Relaxed structures: Fm-3m LiI(111) on R-3c Al2O3(0001)

4 cells of LiI(111) on 3 of Al2O3(0001), with [1-10] along [10-10]; the film is strained by −2.6% and −2.6% in the plane and +1.4% along its normal. The learned potential PET-MAD placed the film on the substrate, for up to three pairs of terminations. DFT then relaxed up to 6 Å on each side of the interface, with the rest of the substrate held and the rest of the film rigid, and the same atoms of each slab alone.

The interface (48 Al, 24 I, 24 Li and 72 O atoms), relaxed in r2SCAN+rVV10:
168
Lattice="0 8.2256 0 -7.1236 -4.1128 0 0 0 50.4" pbc="T T F"
Al -2.374 -1.37 6.876
Al -4.748 2.742 6.876
Al 0.001 2.742 6.876
O -6.32 -2.845 7.069
O -4.053 -1.332 7.068
O -6.249 0.062 7.068
O -1.5 0.062 7.068
O -3.945 1.268 7.069
O -6.427 2.781 7.068
O -1.678 2.781 7.068
O -3.874 4.175 7.068
O -1.571 5.381 7.069
Al -2.374 1.37 7.951
Al -4.749 5.483 7.951
Al 0 5.483 7.951
Al -4.749 0 8.214
Al 0 0 8.214
Al -2.374 4.112 8.214
O -5.489 -1.463 9.215
O -3.112 0.089 9.215
O -5.646 1.371 9.216
O -0.896 1.371 9.216
O -3.115 2.649 9.215
O -5.486 4.202 9.215
O -0.737 4.202 9.215
O -3.271 5.484 9.216
O -0.74 6.762 9.215
Al -4.749 2.741 10.09
Al 0 2.741 10.09
Al -2.374 6.854 10.09
Al -4.749 -2.742 10.547
Al -2.375 1.371 10.547
Al 0 5.484 10.547
O -6.396 -2.631 11.392
O -3.829 -1.371 11.392
O -6.396 -0.111 11.392
O -1.647 -0.111 11.392
O -4.022 1.482 11.392
O -6.203 2.742 11.392
O -1.454 2.742 11.392
O -4.022 4.001 11.392
O -1.647 5.595 11.392
Al -4.749 0 12.23
Al 0 0 12.23
Al -2.374 4.113 12.23
Al -2.374 -1.371 12.713
Al -4.749 2.742 12.713
Al 0 2.742 12.713
O -5.476 -1.259 13.551
O -3.295 0 13.551
O -5.476 1.26 13.551
O -0.727 1.259 13.551
O -3.102 2.853 13.551
O -5.669 4.113 13.551
O -0.92 4.113 13.551
O -3.102 5.372 13.551
O -0.727 6.966 13.551
Al -4.749 -2.742 14.389
Al -2.374 1.371 14.389
Al 0 5.484 14.389
Al -4.749 0 14.872
Al 0 0 14.872
Al -2.374 4.113 14.872
O -6.203 -2.742 15.71
O -4.022 -1.482 15.71
O -6.396 0.111 15.71
O -1.647 0.111 15.71
O -3.829 1.371 15.71
O -6.396 2.63 15.71
O -1.647 2.631 15.71
O -4.022 4.224 15.71
O -1.454 5.484 15.71
Al -2.374 -1.371 16.548
Al -4.749 2.742 16.548
Al 0 2.742 16.548
Al -4.749 -2.742 17.03
Al -2.374 1.371 17.03
Al 0 5.484 17.03
O -5.669 -1.371 17.868
O -3.102 -0.111 17.868
O -5.476 1.482 17.868
O -0.727 1.482 17.868
O -3.295 2.742 17.868
O -5.476 4.001 17.868
O -0.727 4.001 17.868
O -3.102 5.595 17.868
O -0.92 6.855 17.868
Al -4.749 0.003 18.716
Al -0.004 0.001 18.691
Al -2.372 4.11 18.711
Al -2.378 -1.364 19.184
Al -4.736 2.739 19.183
Al -0.008 2.739 19.186
O -6.375 -2.85 20.005
O -4.035 -1.274 20.043
O -1.469 -0.009 20.026
O -6.382 2.833 20.027
O -1.641 2.851 20.047
O -3.834 4.132 20.03
O -6.22 0.004 20.057
O -4.017 1.268 20.056
O -1.635 5.389 20.053
Al -4.759 -2.739 20.928
Al -7.113 1.377 20.944
Al -2.381 1.361 21.037
Al -7.107 4.106 21.273
Al -2.371 4.134 21.324
Al -4.761 -0.009 21.351
O -0.873 1.278 22.114
O -5.539 -1.43 22.235
O -3.179 0.072 22.202
O -5.609 1.356 22.234
O -3.06 2.718 22.187
O -5.508 4.229 22.153
O -0.774 4.231 22.24
O -3.258 5.485 22.222
O -0.663 6.79 22.186
Al -4.7 2.774 22.641
Al -2.321 -1.334 22.654
Al -0.113 2.689 22.668
Li -4.746 -2.648 23.454
Li -7.037 1.337 23.479
I -1.162 2.123 25.207
I -4.934 3.604 25.286
I -1.71 6.251 25.3
I -4.993 -0.158 25.441
Li -0.252 -0.028 26.86
Li -3.759 1.776 27.062
Li -0.117 3.909 27.081
Li -3.872 -2.083 27.155
I -2.599 3.976 28.739
I -6.157 -2.25 28.83
I -2.566 -0.114 28.822
I -6.192 1.919 28.796
Li -4.971 -0.147 30.538
Li -1.409 1.91 30.538
Li -4.971 3.966 30.538
Li -1.409 6.023 30.538
I -3.784 1.91 32.286
I -0.222 3.966 32.286
I -3.784 6.023 32.286
I -0.222 8.079 32.286
Li -6.159 -2.203 34.034
Li -2.597 -0.147 34.034
Li -6.159 1.91 34.034
Li -2.597 3.966 34.034
I -4.971 -0.147 35.782
I -1.409 1.91 35.782
I -4.971 3.966 35.782
I -1.409 6.023 35.782
Li -3.784 1.91 37.53
Li -0.222 3.966 37.53
Li -3.784 6.023 37.53
Li -0.222 8.079 37.53
I -6.16 -2.207 39.216
I -6.16 1.906 39.216
I -2.599 -0.151 39.281
I -2.599 3.962 39.281
Li -5.045 -0.146 40.898
Li -5.045 3.967 40.898
Li -1.321 1.914 41.092
Li -1.321 6.027 41.092
I -0.131 3.965 42.701
I -0.131 8.078 42.701
I -3.89 -2.21 42.773
I -3.89 1.903 42.773
Li -2.53 -0.152 43.595
Li -2.53 3.961 43.595

The strained slab of Fm-3m LiI(111) alone (24 I and 24 Li atoms), relaxed in r2SCAN+rVV10:
48
Lattice="0 8.2256 0 -7.1236 -4.1128 0 0 0 33.6" pbc="T T F"
Li -6.218 -2.193 7.237
Li -6.222 1.919 7.241
I -4.847 -0.142 8.061
I -1.492 1.912 8.137
I -4.852 3.974 8.065
I -1.489 6.022 8.14
Li -0.304 -0.147 9.75
Li -0.314 3.964 9.758
Li -3.709 1.921 9.924
Li -3.707 6.038 9.935
I -6.148 -2.187 11.558
I -2.593 -0.131 11.626
I -6.151 1.928 11.556
I -2.594 3.979 11.625
Li -4.968 -0.134 13.305
Li -1.406 1.923 13.305
Li -4.968 3.979 13.305
Li -1.406 6.035 13.305
I -3.78 1.923 15.053
I -0.219 3.979 15.053
I -3.78 6.035 15.053
I -0.219 8.092 15.053
Li -6.155 -2.19 16.802
Li -2.593 -0.134 16.802
Li -6.155 1.923 16.802
Li -2.593 3.979 16.802
I -4.968 -0.134 18.55
I -1.406 1.923 18.55
I -4.968 3.979 18.55
I -1.406 6.035 18.55
Li -3.78 1.923 20.298
Li -0.219 3.979 20.298
Li -3.78 6.035 20.298
Li -0.219 8.092 20.298
I -6.156 -2.194 21.983
I -2.595 -0.138 22.048
I -6.156 1.919 21.983
I -2.595 3.974 22.048
Li -5.041 -0.133 23.665
Li -5.041 3.979 23.665
Li -1.317 1.927 23.86
Li -1.317 6.039 23.86
I -3.886 -2.197 25.541
I -3.886 1.915 25.541
I -0.127 3.978 25.468
I -0.127 8.091 25.468
Li -2.526 -0.139 26.363
Li -2.526 3.974 26.363

The interface (48 Al, 24 I, 24 Li and 72 O atoms), relaxed in r2SCAN+rVV10:
168
Lattice="0 8.2256 0 -7.1236 -4.1128 0 0 0 53.76" pbc="T T F"
Al -2.374 -1.37 7.28
Al -4.748 2.742 7.28
Al 0.001 2.742 7.28
O -6.32 -2.845 7.473
O -4.053 -1.332 7.472
O -6.249 0.062 7.473
O -1.5 0.062 7.473
O -3.945 1.268 7.473
O -6.427 2.781 7.472
O -1.678 2.781 7.472
O -3.874 4.175 7.473
O -1.571 5.381 7.473
Al -2.374 1.37 8.355
Al -4.749 5.483 8.355
Al 0 5.483 8.355
Al -4.749 0 8.619
Al 0 0 8.619
Al -2.374 4.112 8.619
O -5.489 -1.463 9.619
O -3.112 0.089 9.62
O -5.646 1.371 9.62
O -0.896 1.371 9.62
O -3.115 2.649 9.619
O -5.486 4.202 9.62
O -0.737 4.202 9.62
O -3.271 5.484 9.62
O -0.74 6.762 9.619
Al -4.749 2.741 10.494
Al 0 2.741 10.494
Al -2.374 6.854 10.494
Al -4.749 -2.742 10.951
Al -2.375 1.371 10.951
Al 0 5.484 10.951
O -6.396 -2.631 11.797
O -3.829 -1.371 11.797
O -6.396 -0.111 11.797
O -1.647 -0.111 11.797
O -4.022 1.482 11.797
O -6.203 2.742 11.797
O -1.454 2.742 11.797
O -4.022 4.001 11.797
O -1.647 5.595 11.797
Al -4.749 0 12.635
Al 0 0 12.635
Al -2.374 4.113 12.635
Al -2.374 -1.371 13.117
Al -4.749 2.742 13.117
Al 0 2.742 13.117
O -5.476 -1.259 13.955
O -3.295 0 13.955
O -5.476 1.26 13.955
O -0.727 1.259 13.955
O -3.102 2.853 13.955
O -5.669 4.113 13.955
O -0.92 4.113 13.955
O -3.102 5.372 13.955
O -0.727 6.966 13.955
Al -4.749 -2.742 14.793
Al -2.374 1.371 14.793
Al 0 5.484 14.793
Al -4.749 0 15.276
Al 0 0 15.276
Al -2.374 4.113 15.276
O -6.203 -2.742 16.114
O -4.022 -1.482 16.114
O -6.396 0.111 16.114
O -1.647 0.111 16.114
O -3.829 1.371 16.114
O -6.396 2.63 16.114
O -1.647 2.631 16.114
O -4.022 4.224 16.114
O -1.454 5.484 16.114
Al -2.374 -1.371 16.952
Al -4.749 2.742 16.952
Al 0 2.742 16.952
Al -4.749 -2.742 17.435
Al -2.374 1.371 17.435
Al 0 5.484 17.435
O -5.669 -1.371 18.273
O -3.102 -0.111 18.273
O -5.476 1.482 18.273
O -0.727 1.482 18.273
O -3.295 2.742 18.273
O -5.476 4.001 18.273
O -0.727 4.001 18.273
O -3.102 5.595 18.273
O -0.92 6.855 18.273
Al -4.76 0.018 19.126
Al -7.102 4.107 19.135
Al -2.389 4.091 19.123
Al -2.373 -1.361 19.504
Al -4.747 2.729 19.604
Al -0.009 2.748 19.602
O -6.39 -2.858 20.43
O -6.209 -0.001 20.445
O -4.006 1.259 20.43
O -1.658 2.86 20.437
O -3.838 4.124 20.423
O -3.97 -1.299 20.468
O -1.519 -0.045 20.512
O -6.38 2.849 20.451
O -1.666 5.485 20.539
Al -4.759 5.455 21.356
Al -7.082 1.377 21.504
Al -2.394 1.396 21.502
Al -4.751 0.006 21.735
Al -7.083 4.129 21.773
Al -2.389 4.088 21.754
Al -2.317 6.856 22.207
O -5.468 -1.45 22.569
O -3.171 0.073 22.576
O -5.604 1.299 22.607
O -0.85 1.354 22.572
O -3.12 2.704 22.605
O -5.49 4.213 22.641
O -0.804 4.207 22.577
O -3.262 5.451 22.596
O -0.656 6.826 22.611
Al -0.015 2.773 23.039
Al -4.763 2.695 23.114
Li -4.656 -2.657 23.85
I -6.591 -1.377 25.671
I -4.812 2.823 25.776
Li -4.57 0.294 26.994
Li -0.1 7.04 27.441
Li -0.633 2.747 28.078
I -2.743 -1.236 28.403
I -6.352 -3.361 29.249
I -6.399 0.77 29.175
I -2.935 2.829 29.285
Li -1.761 0.64 30.617
Li -1.721 4.761 30.9
Li -5.307 -1.338 30.985
Li -5.243 2.793 30.97
I -4.077 0.716 32.637
I -0.515 2.772 32.637
I -4.077 4.829 32.637
I -0.515 6.885 32.637
Li -6.451 -3.397 34.386
Li -2.89 -1.341 34.386
Li -6.451 0.716 34.386
Li -2.89 2.772 34.386
I -5.264 -1.341 36.134
I -1.702 0.716 36.134
I -5.264 2.772 36.134
I -1.702 4.829 36.134
Li -4.077 0.716 37.882
Li -0.515 2.772 37.882
Li -4.077 4.829 37.882
Li -0.515 6.885 37.882
I -6.451 -3.397 39.63
I -2.89 -1.341 39.63
I -6.451 0.716 39.63
I -2.89 2.772 39.63
Li -1.788 0.724 41.336
Li -1.788 4.836 41.336
Li -5.178 -1.332 41.436
Li -5.178 2.78 41.436
I -0.514 2.774 42.919
I -0.514 6.887 42.919
I -4.09 0.711 43.281
I -4.09 4.824 43.281
Li -6.643 -3.395 44.539
Li -6.643 0.718 44.539
Li -2.31 -1.318 45.117
Li -2.31 2.794 45.117
I -1.293 0.735 46.544
I -1.293 4.847 46.544

The strained slab of Fm-3m LiI(111) alone (24 I and 24 Li atoms), relaxed in r2SCAN+rVV10:
48
Lattice="0 8.2256 0 -7.1236 -4.1128 0 0 0 34.56" pbc="T T F"
I -6.284 2.767 6.817
I -5.315 -1.354 6.944
Li -4.795 0.971 8.236
Li -4.784 4.55 8.25
Li -0.225 2.745 8.715
Li -0.604 6.867 9.027
I -2.938 2.746 9.711
I -2.979 -1.37 10.4
I -6.529 -3.411 10.515
I -6.527 0.689 10.51
Li -1.859 0.651 12.035
Li -5.267 -1.353 12.108
Li -1.84 4.848 12.059
Li -5.393 2.752 12.174
I -4.173 0.693 13.836
I -0.612 2.749 13.836
I -4.173 4.805 13.836
I -0.612 6.862 13.836
Li -6.548 -3.42 15.585
Li -2.986 -1.364 15.585
Li -6.548 0.692 15.585
Li -2.986 2.749 15.585
I -5.361 -1.364 17.333
I -1.799 0.693 17.333
I -5.361 2.749 17.333
I -1.799 4.805 17.333
Li -4.173 0.693 19.081
Li -0.612 2.749 19.081
Li -4.173 4.805 19.081
Li -0.612 6.862 19.081
I -6.548 -3.42 20.829
I -2.986 -1.364 20.829
I -6.548 0.692 20.829
I -2.986 2.749 20.829
Li -1.884 0.7 22.535
Li -1.884 4.813 22.535
Li -5.275 -1.356 22.635
Li -5.275 2.757 22.635
I -0.61 2.751 24.118
I -0.61 6.864 24.118
I -4.186 0.688 24.48
I -4.186 4.801 24.48
Li -6.74 -3.418 25.738
Li -6.74 0.695 25.738
Li -2.407 -1.342 26.316
Li -2.407 2.771 26.316
I -1.389 0.711 27.743
I -1.389 4.824 27.743
